Relaxed structures: K(110) on Ta-ended TaN(0001) (tungsten carbide structure)

The metal film is strained to fit the substrate, and the learned potential PET-MAD placed it. DFT then relaxed the substrate's upper half and the film's two nearest planes, with the rest of the film rigid.

The strained film alone (24 K atoms), relaxed in r2SCAN+rVV10:
24
Lattice="10.2544 -2.5373 0 5.8596 10.1492 0 0 0 32.7682" pbc="T T F"
K 11.228 1.792 15.842
K 9.766 6.023 15.831
K 4.513 7.471 15.838
K 7.46 -0.978 15.865
K 2.405 0.092 15.867
K 5.987 3.247 15.862
K 7.123 6.736 19.644
K 10.049 -1.721 19.683
K 4.926 -0.447 19.713
K 8.597 2.506 19.66
K 3.459 3.774 19.711
K 12.254 5.473 19.708
K 7.453 -1.227 23.516
K 2.326 0.041 23.516
K 11.115 1.733 23.516
K 5.988 3.002 23.516
K 9.65 5.962 23.516
K 4.523 7.231 23.516
K 10.016 -1.862 27.265
K 4.889 -0.593 27.265
K 8.551 2.367 27.265
K 3.424 3.636 27.265
K 12.214 5.327 27.265
K 7.086 6.596 27.265

The substrate's slab alone (48 N and 48 Ta atoms), relaxed in r2SCAN+rVV10:
96
Lattice="10.2544 -2.5373 0 5.8596 10.1492 0 0 0 32.7682" pbc="T T F"
N 8.79 -1.691 5.5
N 1.466 0.846 5.5
N 4.396 0.846 5.5
N 7.326 0.846 5.5
N 10.255 0.846 5.5
N 2.931 3.384 5.5
N 5.861 3.384 5.5
N 8.79 3.384 5.5
N 11.72 3.383 5.5
N 4.396 5.921 5.5
N 7.325 5.921 5.5
N 10.255 5.921 5.5
N 13.185 5.921 5.5
N 5.861 8.458 5.5
N 8.79 8.458 5.5
N 11.72 8.458 5.5
Ta 0 0 6.539
Ta 2.93 0 6.539
Ta 5.86 0 6.539
Ta 8.79 0 6.539
Ta 1.465 2.537 6.539
Ta 4.395 2.537 6.539
Ta 7.325 2.537 6.539
Ta 10.255 2.537 6.539
Ta 2.93 5.074 6.539
Ta 5.86 5.074 6.539
Ta 8.79 5.074 6.539
Ta 11.72 5.074 6.539
Ta 4.395 7.612 6.539
Ta 7.325 7.612 6.539
Ta 10.255 7.612 6.539
Ta 13.184 7.612 6.539
N 8.79 -1.692 8.089
N 1.465 0.846 8.089
N 4.395 0.846 8.089
N 7.325 0.846 8.089
N 10.254 0.846 8.089
N 2.93 3.383 8.089
N 5.86 3.383 8.089
N 8.79 3.383 8.089
N 11.719 3.383 8.089
N 4.395 5.92 8.089
N 7.325 5.92 8.089
N 10.254 5.92 8.089
N 13.184 5.92 8.089
N 5.86 8.458 8.089
N 8.789 8.458 8.089
N 11.719 8.458 8.089
Ta -0.001 -0.001 9.496
Ta 2.929 -0.001 9.496
Ta 5.859 -0.001 9.496
Ta 8.789 0 9.496
Ta 1.464 2.537 9.496
Ta 4.394 2.537 9.496
Ta 7.324 2.537 9.496
Ta 10.254 2.537 9.496
Ta 2.929 5.074 9.496
Ta 5.859 5.074 9.496
Ta 8.789 5.074 9.496
Ta 11.719 5.074 9.496
Ta 4.394 7.611 9.496
Ta 7.324 7.611 9.496
Ta 10.254 7.611 9.496
Ta 13.184 7.611 9.496
N 8.789 -1.692 10.912
N 1.464 0.846 10.912
N 4.394 0.846 10.912
N 7.324 0.846 10.912
N 10.254 0.846 10.912
N 2.929 3.383 10.912
N 5.859 3.383 10.912
N 8.789 3.383 10.912
N 11.719 3.383 10.912
N 4.394 5.92 10.912
N 7.324 5.92 10.912
N 10.254 5.92 10.912
N 13.184 5.92 10.912
N 5.859 8.458 10.912
N 8.789 8.458 10.912
N 11.719 8.458 10.912
Ta 2.926 -0.003 12.367
Ta 5.856 -0.003 12.367
Ta 8.786 -0.003 12.367
Ta 11.715 -0.003 12.367
Ta 4.391 2.534 12.367
Ta 7.321 2.534 12.367
Ta 10.25 2.534 12.367
Ta 13.18 2.535 12.367
Ta 5.856 5.072 12.367
Ta 8.785 5.072 12.367
Ta 11.715 5.072 12.367
Ta 14.645 5.072 12.367
Ta 7.321 7.609 12.367
Ta 10.251 7.609 12.367
Ta 13.18 7.609 12.367
Ta 16.11 7.609 12.367

The strained film alone (24 K atoms), relaxed in r2SCAN+rVV10:
24
Lattice="10.2544 -2.5373 0 5.8596 10.1492 0 0 0 32.7682" pbc="T T F"
K 7.467 -1.264 14.618
K 2.339 0.005 14.618
K 11.129 1.696 14.618
K 6.002 2.965 14.618
K 9.664 5.925 14.618
K 4.537 7.194 14.618
K 10.021 -1.892 18.461
K 4.894 -0.623 18.461
K 8.556 2.337 18.461
K 3.429 3.606 18.461
K 12.218 5.297 18.461
K 7.091 6.566 18.461
K 7.46 -1.262 22.161
K 2.333 0.007 22.161
K 11.122 1.698 22.161
K 5.995 2.967 22.161
K 9.657 5.927 22.161
K 4.53 7.196 22.161
K 10.024 -1.896 25.91
K 4.896 -0.628 25.91
K 8.559 2.333 25.91
K 3.431 3.601 25.91
K 12.221 5.293 25.91
K 7.094 6.561 25.91
